Relaxed structures from a DFT study of a free-standing (101) film of 5 cation layers cut from tetragonal (P42/nmc) Hf0.5Zr0.5O2; indexed on a 3.6 × 3.6 × 5.2 Å cell, Hf and Zr in alternate planes, with 2 × (O replaced by 2 F) on each face per 45 Å² cell

They can include metastable forms, forms that only their symmetry keeps from distorting, and reference structures, such as a clean host or a free molecule. Many lattices were held, and may come from another functional. Learned potentials proposed many of the starting structures, and made any amorphous part.

A film (8 F, 10 Hf, 36 O and 10 Zr atoms), relaxed in r2SCAN+rVV10:
64
Lattice="7.1594 0 0 3.5797 6.2971 0 0 0 30.1" pbc="T T F"
F 1.809 1.396 6.991
F 5.383 1.396 6.991
F 3.595 6.136 8.129
F 7.175 6.137 8.134
O 5.379 3.615 8.558
O 8.962 3.615 8.558
Zr 1.801 1.369 8.88
Zr 5.38 1.369 8.879
Hf 3.59 4.368 9.187
Hf 7.17 4.363 9.184
O 3.591 2.11 9.586
O 7.171 2.112 9.577
O 5.382 5.808 9.945
O 8.969 5.808 9.945
O 3.594 4.279 11.172
O 7.173 4.278 11.168
O 1.798 1.64 11.523
O 5.385 1.64 11.524
Zr 5.381 5.664 12
Zr 8.961 5.664 12
Hf 3.591 2.421 12.126
Hf 7.171 2.428 12.134
O 3.591 0.179 12.625
O 7.171 0.176 12.641
O 5.388 3.795 12.963
O 8.958 3.795 12.963
O 3.593 2.301 14.148
O 7.173 2.303 14.158
O 5.387 5.945 14.469
O 8.956 5.945 14.469
Zr 5.381 3.656 15.005
Zr 8.96 3.656 15.005
Hf 7.171 0.44 15.082
Hf 3.592 0.45 15.096
O 3.591 4.489 15.599
O 7.171 4.483 15.627
O 1.812 1.781 15.937
O 5.374 1.781 15.937
O 3.595 0.295 17.137
O 7.174 0.288 17.119
O 5.367 3.955 17.446
O 8.975 3.956 17.447
Zr 1.802 1.672 17.967
Zr 5.379 1.672 17.967
Hf 3.592 4.746 18.092
Hf 7.171 4.722 18.078
O 7.17 2.503 18.498
O 3.59 2.488 18.586
O 5.369 6.093 18.923
O 8.98 6.094 18.924
O 7.178 4.565 20.119
O 3.598 4.58 20.156
O 1.777 2.016 20.474
O 5.401 2.017 20.474
Zr 5.37 6.015 20.913
Zr 8.964 6.015 20.913
Hf 3.588 2.712 21.128
Hf 7.169 2.746 21.223
O 3.589 0.513 21.487
O 7.168 0.511 21.531
F 5.443 4.222 21.955
F 8.915 4.219 21.953
F 3.6 2.728 23.017
F 7.179 2.674 23.109
